Relaxed structures from a DFT study of Ta(NH)Br5 adsorbed on N-terminated ε-TaN(10-11)

They can include metastable forms and reference structures, such as a clean host or a free molecule. Learned potentials proposed many of the starting structures, and made any amorphous part.

A slab (Br5HN49Ta49), relaxed in rev-vdW-DF2 with the first 56 atoms held:
104
Lattice="10.7408 0 0 0 10.4199 0 0 0 27.5" pbc="T T F"
N 3.712 1.023 6
N 9.083 3.628 6
N 3.712 6.233 6
N 9.083 8.838 6
Ta 5.541 0 6.553
Ta 0.17 2.605 6.553
Ta 5.541 5.21 6.553
Ta 0.17 7.815 6.553
Ta 2.224 0 6.961
N 7.594 0.559 6.961
Ta 7.594 2.605 6.961
N 2.224 3.164 6.961
Ta 2.224 5.21 6.961
N 7.594 5.769 6.961
Ta 7.594 7.815 6.961
N 2.224 8.374 6.961
Ta 9.648 0 7.369
Ta 4.277 2.605 7.369
Ta 9.648 5.21 7.369
Ta 4.277 7.815 7.369
N 0.735 1.023 7.922
N 6.106 3.628 7.922
N 0.735 6.233 7.922
N 6.106 8.838 7.922
N 5.292 1.023 8.447
N 10.662 3.628 8.447
N 5.292 6.233 8.447
N 10.662 8.838 8.447
Ta 7.12 0 9
Ta 1.75 2.605 9
Ta 7.12 5.21 9
Ta 1.75 7.815 9
Ta 3.803 0 9.408
N 9.174 0.559 9.408
Ta 9.174 2.605 9.408
N 3.803 3.164 9.408
Ta 3.803 5.21 9.408
N 9.174 5.769 9.408
Ta 9.174 7.815 9.408
N 3.803 8.374 9.408
Ta 0.486 0 9.816
Ta 5.857 2.605 9.816
Ta 0.486 5.21 9.816
Ta 5.857 7.815 9.816
N 2.315 1.023 10.369
N 7.685 3.628 10.369
N 2.315 6.233 10.369
N 7.685 8.838 10.369
N 6.872 1.023 10.894
N 1.501 3.628 10.894
N 6.872 6.233 10.894
N 1.501 8.838 10.894
Ta 8.7 0 11.447
Ta 3.33 2.605 11.447
Ta 8.7 5.21 11.447
Ta 3.33 7.815 11.447
N 0.021 0.562 11.843
Ta 0.018 2.603 11.846
N 5.377 3.144 11.847
Ta 5.39 5.188 11.838
Ta 0.022 7.806 11.847
N 0.021 5.77 11.86
N 5.368 8.373 11.866
Ta 5.38 10.41 11.856
Ta 7.437 2.601 12.251
Ta 2.084 5.21 12.266
Ta 7.426 7.814 12.259
Ta 2.08 10.418 12.287
N 3.883 1.006 12.816
N 9.268 3.633 12.793
N 3.912 6.226 12.797
N 9.273 8.837 12.778
N 8.42 1.011 13.318
N 8.432 6.226 13.329
N 3.063 3.599 13.359
N 3.018 8.791 13.439
Ta 10.351 0.032 13.911
Ta 4.981 2.566 13.912
Ta 10.359 5.23 13.928
Ta 4.961 7.77 13.956
Ta 6.869 0.02 14.23
Ta 6.9 5.16 14.211
N 1.589 0.636 14.275
Ta 1.47 2.626 14.254
N 6.997 3.147 14.304
N 1.636 5.75 14.267
N 7 8.422 14.288
Ta 1.516 7.761 14.474
Ta 9.082 2.646 14.591
Ta 9.067 7.897 14.594
Ta 3.719 5.188 14.69
Ta 3.621 10.416 14.749
N 5.387 0.967 15.121
N 5.455 6.106 15.073
N 10.66 8.884 15.124
N 10.713 3.589 15.158
N 4.638 8.816 15.758
H 5.497 9.12 16.238
Br 1.012 7.09 17.051
Ta 3.519 7.769 17.132
Br 3.489 4.954 17.238
Br 2.726 10.37 17.28
Br 5.894 7.36 18.014
Br 2.964 7.87 19.602

A slab (Br5HN49Ta49), relaxed in rev-vdW-DF2 with the first 56 atoms held:
104
Lattice="10.7408 0 0 0 10.4199 0 0 0 27.5" pbc="T T F"
N 3.712 1.023 6
N 9.083 3.628 6
N 3.712 6.233 6
N 9.083 8.838 6
Ta 5.541 0 6.553
Ta 0.17 2.605 6.553
Ta 5.541 5.21 6.553
Ta 0.17 7.815 6.553
Ta 2.224 0 6.961
N 7.594 0.559 6.961
Ta 7.594 2.605 6.961
N 2.224 3.164 6.961
Ta 2.224 5.21 6.961
N 7.594 5.769 6.961
Ta 7.594 7.815 6.961
N 2.224 8.374 6.961
Ta 9.648 0 7.369
Ta 4.277 2.605 7.369
Ta 9.648 5.21 7.369
Ta 4.277 7.815 7.369
N 0.735 1.023 7.922
N 6.106 3.628 7.922
N 0.735 6.233 7.922
N 6.106 8.838 7.922
N 5.292 1.023 8.447
N 10.662 3.628 8.447
N 5.292 6.233 8.447
N 10.662 8.838 8.447
Ta 7.12 0 9
Ta 1.75 2.605 9
Ta 7.12 5.21 9
Ta 1.75 7.815 9
Ta 3.803 0 9.408
N 9.174 0.559 9.408
Ta 9.174 2.605 9.408
N 3.803 3.164 9.408
Ta 3.803 5.21 9.408
N 9.174 5.769 9.408
Ta 9.174 7.815 9.408
N 3.803 8.374 9.408
Ta 0.486 0 9.816
Ta 5.857 2.605 9.816
Ta 0.486 5.21 9.816
Ta 5.857 7.815 9.816
N 2.315 1.023 10.369
N 7.685 3.628 10.369
N 2.315 6.233 10.369
N 7.685 8.838 10.369
N 6.872 1.023 10.894
N 1.501 3.628 10.894
N 6.872 6.233 10.894
N 1.501 8.838 10.894
Ta 8.7 0 11.447
Ta 3.33 2.605 11.447
Ta 8.7 5.21 11.447
Ta 3.33 7.815 11.447
Ta 0.017 2.595 11.844
Ta 5.388 5.19 11.84
N 0.023 0.554 11.859
N 5.376 3.149 11.852
N 0.012 5.762 11.854
Ta 0.021 7.805 11.853
N 5.37 8.377 11.855
Ta 5.381 10.414 11.858
Ta 7.434 2.603 12.258
Ta 2.076 5.205 12.256
Ta 7.428 7.814 12.266
Ta 2.083 10.418 12.279
N 3.889 1.014 12.816
N 9.269 3.624 12.793
N 3.915 6.223 12.804
N 9.271 8.836 12.796
N 8.428 1.013 13.312
N 8.414 6.214 13.333
N 3.055 3.62 13.356
N 3.043 8.799 13.443
Ta 10.352 0.024 13.927
Ta 4.961 2.584 13.925
Ta 10.335 5.223 13.926
Ta 4.984 7.776 13.929
Ta 6.888 0.029 14.23
Ta 6.875 5.16 14.233
N 1.593 5.787 14.235
N 1.594 0.631 14.252
Ta 1.489 2.623 14.253
N 6.993 3.151 14.313
Ta 1.455 7.783 14.276
N 7.008 8.426 14.311
Ta 9.092 2.633 14.598
Ta 9.089 7.858 14.603
Ta 3.654 0.031 14.746
Ta 3.68 5.256 14.678
N 5.397 0.973 15.124
N 5.418 6.114 15.106
N 10.729 3.583 15.153
N 10.71 8.8 15.159
N 4.635 8.762 15.853
H 5.654 8.934 16.022
Br 2.807 6.341 16.999
Br 2.4 10.243 17.1
Ta 4.375 8.551 17.845
Br 6.194 6.948 18.231
Br 5.693 0.053 18.595
Br 2.974 8.205 19.857

A slab (Br5HN49Ta49), relaxed in rev-vdW-DF2 with the first 56 atoms held:
104
Lattice="10.7408 0 0 0 10.4199 0 0 0 27.5" pbc="T T F"
N 3.712 1.023 6
N 9.083 3.628 6
N 3.712 6.233 6
N 9.083 8.838 6
Ta 5.541 0 6.553
Ta 0.17 2.605 6.553
Ta 5.541 5.21 6.553
Ta 0.17 7.815 6.553
Ta 2.224 0 6.961
N 7.594 0.559 6.961
Ta 7.594 2.605 6.961
N 2.224 3.164 6.961
Ta 2.224 5.21 6.961
N 7.594 5.769 6.961
Ta 7.594 7.815 6.961
N 2.224 8.374 6.961
Ta 9.648 0 7.369
Ta 4.277 2.605 7.369
Ta 9.648 5.21 7.369
Ta 4.277 7.815 7.369
N 0.735 1.023 7.922
N 6.106 3.628 7.922
N 0.735 6.233 7.922
N 6.106 8.838 7.922
N 5.292 1.023 8.447
N 10.662 3.628 8.447
N 5.292 6.233 8.447
N 10.662 8.838 8.447
Ta 7.12 0 9
Ta 1.75 2.605 9
Ta 7.12 5.21 9
Ta 1.75 7.815 9
Ta 3.803 0 9.408
N 9.174 0.559 9.408
Ta 9.174 2.605 9.408
N 3.803 3.164 9.408
Ta 3.803 5.21 9.408
N 9.174 5.769 9.408
Ta 9.174 7.815 9.408
N 3.803 8.374 9.408
Ta 0.486 0 9.816
Ta 5.857 2.605 9.816
Ta 0.486 5.21 9.816
Ta 5.857 7.815 9.816
N 2.315 1.023 10.369
N 7.685 3.628 10.369
N 2.315 6.233 10.369
N 7.685 8.838 10.369
N 6.872 1.023 10.894
N 1.501 3.628 10.894
N 6.872 6.233 10.894
N 1.501 8.838 10.894
Ta 8.7 0 11.447
Ta 3.33 2.605 11.447
Ta 8.7 5.21 11.447
Ta 3.33 7.815 11.447
N 0.021 0.562 11.843
Ta 0.019 2.603 11.846
N 5.377 3.144 11.847
Ta 5.39 5.188 11.838
Ta 0.022 7.806 11.847
N 0.021 5.77 11.86
N 5.368 8.373 11.866
Ta 5.38 10.41 11.856
Ta 7.438 2.601 12.251
Ta 2.085 5.21 12.266
Ta 7.426 7.814 12.258
Ta 2.08 10.418 12.287
N 3.883 1.006 12.815
N 9.268 3.633 12.793
N 3.912 6.226 12.797
N 9.273 8.837 12.779
N 8.42 1.011 13.318
N 8.432 6.226 13.329
N 3.063 3.599 13.359
N 3.018 8.792 13.439
Ta 10.351 0.031 13.911
Ta 4.981 2.566 13.912
Ta 10.359 5.23 13.927
Ta 4.961 7.771 13.956
Ta 6.87 0.02 14.229
Ta 6.9 5.16 14.211
N 1.589 0.635 14.275
Ta 1.471 2.626 14.254
N 6.997 3.148 14.303
N 1.636 5.751 14.267
N 7 8.422 14.287
Ta 1.515 7.762 14.474
Ta 9.082 2.646 14.591
Ta 9.067 7.897 14.594
Ta 3.72 5.188 14.69
Ta 3.621 10.417 14.749
N 5.388 0.968 15.121
N 5.456 6.107 15.072
N 10.66 8.884 15.125
N 10.713 3.589 15.158
N 4.639 8.817 15.757
H 5.498 9.124 16.236
Br 1.016 7.091 17.052
Ta 3.525 7.771 17.133
Br 3.495 4.957 17.239
Br 2.726 10.369 17.28
Br 5.901 7.366 18.013
Br 2.972 7.871 19.603

A slab (Br5HN49Ta49), relaxed in rev-vdW-DF2 with the first 56 atoms held:
104
Lattice="10.7408 0 0 0 10.4199 0 0 0 27.5" pbc="T T F"
N 3.712 1.023 6
N 9.083 3.628 6
N 3.712 6.233 6
N 9.083 8.838 6
Ta 5.541 0 6.553
Ta 0.17 2.605 6.553
Ta 5.541 5.21 6.553
Ta 0.17 7.815 6.553
Ta 2.224 0 6.961
N 7.594 0.559 6.961
Ta 7.594 2.605 6.961
N 2.224 3.164 6.961
Ta 2.224 5.21 6.961
N 7.594 5.769 6.961
Ta 7.594 7.815 6.961
N 2.224 8.374 6.961
Ta 9.648 0 7.369
Ta 4.277 2.605 7.369
Ta 9.648 5.21 7.369
Ta 4.277 7.815 7.369
N 0.735 1.023 7.922
N 6.106 3.628 7.922
N 0.735 6.233 7.922
N 6.106 8.838 7.922
N 5.292 1.023 8.447
N 10.662 3.628 8.447
N 5.292 6.233 8.447
N 10.662 8.838 8.447
Ta 7.12 0 9
Ta 1.75 2.605 9
Ta 7.12 5.21 9
Ta 1.75 7.815 9
Ta 3.803 0 9.408
N 9.174 0.559 9.408
Ta 9.174 2.605 9.408
N 3.803 3.164 9.408
Ta 3.803 5.21 9.408
N 9.174 5.769 9.408
Ta 9.174 7.815 9.408
N 3.803 8.374 9.408
Ta 0.486 0 9.816
Ta 5.857 2.605 9.816
Ta 0.486 5.21 9.816
Ta 5.857 7.815 9.816
N 2.315 1.023 10.369
N 7.685 3.628 10.369
N 2.315 6.233 10.369
N 7.685 8.838 10.369
N 6.872 1.023 10.894
N 1.501 3.628 10.894
N 6.872 6.233 10.894
N 1.501 8.838 10.894
Ta 8.7 0 11.447
Ta 3.33 2.605 11.447
Ta 8.7 5.21 11.447
Ta 3.33 7.815 11.447
N 0.01 5.751 11.836
Ta 0.022 7.799 11.839
Ta 5.399 10.415 11.845
N 0.005 0.551 11.854
Ta 0.01 2.59 11.864
N 5.385 3.163 11.859
Ta 5.396 5.208 11.859
N 5.397 8.373 11.856
Ta 2.064 10.409 12.243
Ta 7.44 2.586 12.309
Ta 2.063 5.211 12.263
Ta 7.453 7.821 12.262
N 3.905 1.024 12.782
N 9.241 3.615 12.811
N 3.899 6.244 12.785
N 9.287 8.837 12.785
N 8.439 6.198 13.35
N 3.072 8.829 13.309
N 8.434 0.975 13.448
N 3.012 3.595 13.392
Ta 4.904 2.631 13.883
Ta 10.357 5.166 13.884
Ta 4.991 7.831 13.928
Ta 10.377 10.337 13.928
Ta 1.534 7.784 14.232
N 1.651 0.521 14.271
Ta 1.449 2.561 14.269
Ta 6.879 5.238 14.313
N 1.619 5.788 14.302
N 7.017 8.378 14.251
N 6.894 3.197 14.355
Ta 6.889 10.401 14.361
Ta 3.701 0.031 14.565
Ta 3.696 5.303 14.619
Ta 9.06 7.784 14.662
Ta 8.979 2.666 14.782
N 0.034 3.635 15.121
N 0.035 8.655 15.129
N 5.306 1.049 15.199
N 5.356 6.231 15.151
Br 10.261 0.936 16.396
Ta 6.455 2.132 16.56
N 8.129 3.095 16.633
Br 4.114 3.625 16.677
Br 8.26 6.433 16.678
Br 7.159 10.068 17.062
H 8.646 3.29 17.496
Br 6.027 2.151 19.035
